Relaxed structures from a DFT study of RuO adsorbed on Al-terminated RuAl(100) precovered with 20.5 O per nm²

They can include metastable forms and reference structures, such as a clean host or a free molecule. Learned potentials proposed many of the starting structures, and made any amorphous part.

A slab (Al48O23Ru37, net moment 1.2 μB), relaxed in rev-vdW-DF2 with the first 48 atoms held:
108
Lattice="10.7907 0 0 -4.1503 9.9606 0 0 0 25" pbc="T T F"
Al 0 0 6
Al 4.15 0.83 6
Al 8.3 1.66 6
Al 1.66 2.49 6
Al 5.81 3.32 6
Al -0.83 4.15 6
Al 3.32 4.98 6
Al 7.471 5.81 6
Al 0.83 6.64 6
Al 4.98 7.471 6
Al -1.66 8.3 6
Al 2.49 9.131 6
Ru 2.075 0.415 7.496
Ru 6.225 1.245 7.496
Ru -0.415 2.075 7.496
Ru 3.735 2.905 7.496
Ru 7.886 3.735 7.496
Ru 1.245 4.565 7.496
Ru 5.395 5.395 7.496
Ru -1.245 6.225 7.496
Ru 2.905 7.056 7.496
Ru 7.055 7.886 7.496
Ru 0.415 8.716 7.496
Ru 4.565 9.546 7.496
Al 0 0 8.993
Al 4.15 0.83 8.993
Al 8.3 1.66 8.993
Al 1.66 2.49 8.993
Al 5.81 3.32 8.993
Al -0.83 4.15 8.993
Al 3.32 4.98 8.993
Al 7.471 5.81 8.993
Al 0.83 6.64 8.993
Al 4.98 7.471 8.993
Al -1.66 8.3 8.993
Al 2.49 9.131 8.993
Ru 2.075 0.415 10.489
Ru 6.225 1.245 10.489
Ru -0.415 2.075 10.489
Ru 3.735 2.905 10.489
Ru 7.886 3.735 10.489
Ru 1.245 4.565 10.489
Ru 5.395 5.395 10.489
Ru -1.245 6.225 10.489
Ru 2.905 7.056 10.489
Ru 7.055 7.886 10.489
Ru 0.415 8.716 10.489
Ru 4.565 9.546 10.489
Al 4.147 0.832 11.924
Al 8.292 1.654 11.921
Al 1.66 2.478 11.912
Al 5.808 3.322 11.924
Al -0.84 4.142 11.909
Al 3.331 4.985 11.911
Al 7.466 5.808 11.92
Al 0.834 6.652 11.909
Al 4.99 7.473 11.922
Al -1.66 8.306 11.92
Al 2.492 9.141 11.921
Al 6.642 9.951 11.923
Ru 2.07 0.41 13.436
Ru 6.219 1.249 13.434
Ru -0.427 2.052 13.404
Ru 3.725 2.912 13.418
Ru 7.879 3.726 13.424
Ru 1.246 4.564 13.375
Ru 5.398 5.402 13.436
Ru -1.242 6.222 13.398
Ru 2.923 7.076 13.403
Ru 7.063 7.881 13.436
Ru 0.422 8.725 13.423
Ru 4.566 9.545 13.433
O 0.417 3.314 14.837
O 2.084 5.81 14.834
O 5.385 0.014 14.914
O 9.549 0.823 14.915
O 2.891 1.692 14.912
O 7.038 2.494 14.914
O 4.53 4.152 14.912
O -2.062 4.99 14.88
O 6.251 6.639 14.92
O -0.421 7.455 14.878
O 3.743 8.3 14.915
O -2.894 9.108 14.921
Al -0.807 4.17 15.948
Al 0.822 6.611 15.939
Al 4.136 0.838 16.034
Al 8.303 1.67 16.03
Al 1.617 2.482 15.97
Al 5.797 3.331 16.034
Al 3.311 5.023 15.972
Al 7.492 5.8 16.037
Al 4.988 7.464 16.038
Al -1.642 8.285 16.038
Al 2.481 9.123 16.03
Al -4.141 9.957 16.038
O 7.45 0.427 16.8
O 0.811 1.274 16.814
O 4.84 2.169 16.807
O 9.131 2.956 16.772
O 2.287 3.871 16.834
O 6.625 4.579 16.809
O 4.117 6.233 16.814
O -2.261 6.902 16.819
O 1.612 7.862 16.771
O 5.893 8.661 16.816
O -0.847 9.554 16.809
Ru 0.737 4.913 17.673

A slab (Al48O22Ru36), relaxed in rev-vdW-DF2 with the first 48 atoms held:
106
Lattice="10.7907 0 0 -4.1503 9.9606 0 0 0 25" pbc="T T F"
Al 0 0 6
Al 4.15 0.83 6
Al 8.3 1.66 6
Al 1.66 2.49 6
Al 5.81 3.32 6
Al -0.83 4.15 6
Al 3.32 4.98 6
Al 7.471 5.81 6
Al 0.83 6.64 6
Al 4.98 7.471 6
Al -1.66 8.3 6
Al 2.49 9.131 6
Ru 2.075 0.415 7.496
Ru 6.225 1.245 7.496
Ru -0.415 2.075 7.496
Ru 3.735 2.905 7.496
Ru 7.886 3.735 7.496
Ru 1.245 4.565 7.496
Ru 5.395 5.395 7.496
Ru -1.245 6.225 7.496
Ru 2.905 7.056 7.496
Ru 7.055 7.886 7.496
Ru 0.415 8.716 7.496
Ru 4.565 9.546 7.496
Al 0 0 8.993
Al 4.15 0.83 8.993
Al 8.3 1.66 8.993
Al 1.66 2.49 8.993
Al 5.81 3.32 8.993
Al -0.83 4.15 8.993
Al 3.32 4.98 8.993
Al 7.471 5.81 8.993
Al 0.83 6.64 8.993
Al 4.98 7.471 8.993
Al -1.66 8.3 8.993
Al 2.49 9.131 8.993
Ru 2.075 0.415 10.489
Ru 6.225 1.245 10.489
Ru -0.415 2.075 10.489
Ru 3.735 2.905 10.489
Ru 7.886 3.735 10.489
Ru 1.245 4.565 10.489
Ru 5.395 5.395 10.489
Ru -1.245 6.225 10.489
Ru 2.905 7.056 10.489
Ru 7.055 7.886 10.489
Ru 0.415 8.716 10.489
Ru 4.565 9.546 10.489
Al 4.154 0.826 11.92
Al 8.297 1.651 11.933
Al 1.655 2.476 11.915
Al 5.816 3.318 11.92
Al -0.841 4.14 11.915
Al 3.331 4.99 11.915
Al 7.465 5.812 11.92
Al 0.835 6.654 11.915
Al 4.984 7.48 11.933
Al -1.664 8.305 11.92
Al 2.497 9.137 11.933
Al 6.633 9.954 11.933
Ru 2.074 0.402 13.425
Ru 6.223 1.247 13.443
Ru -0.423 2.063 13.424
Ru 3.741 2.901 13.398
Ru 7.873 3.729 13.425
Ru 1.245 4.565 13.378
Ru 5.407 5.401 13.425
Ru -1.251 6.229 13.398
Ru 2.913 7.067 13.424
Ru 7.058 7.884 13.444
Ru 0.416 8.729 13.425
Ru 4.565 9.546 13.462
O 0.424 3.334 14.842
O 2.066 5.797 14.842
O 5.385 0.008 14.924
O 9.554 0.843 14.938
O 2.916 1.662 14.861
O 7.044 2.497 14.924
O 4.568 4.139 14.861
O -2.078 4.992 14.861
O 6.237 6.634 14.925
O -0.427 7.469 14.861
O 3.727 8.287 14.938
O -2.895 9.123 14.925
Al 4.13 0.838 16.033
Al 1.74 2.612 15.976
Al 5.795 3.336 16.033
Al -0.749 4.271 15.975
Al 3.239 4.86 15.976
Al 7.486 5.795 16.033
Al 0.75 6.519 15.975
Al -1.64 8.292 16.033
Al 0.037 0.037 16.066
Al 8.321 1.709 16.066
Al 4.96 7.422 16.066
Al 2.453 9.093 16.066
O 0.902 1.345 16.747
O 9.194 3.01 16.746
O 4.086 6.121 16.747
O 1.588 7.786 16.746
O 7.419 0.45 16.779
O 4.776 2.212 16.797
O 6.641 4.565 16.814
O -2.286 6.919 16.797
O 5.863 8.68 16.78
O -0.83 9.546 16.813
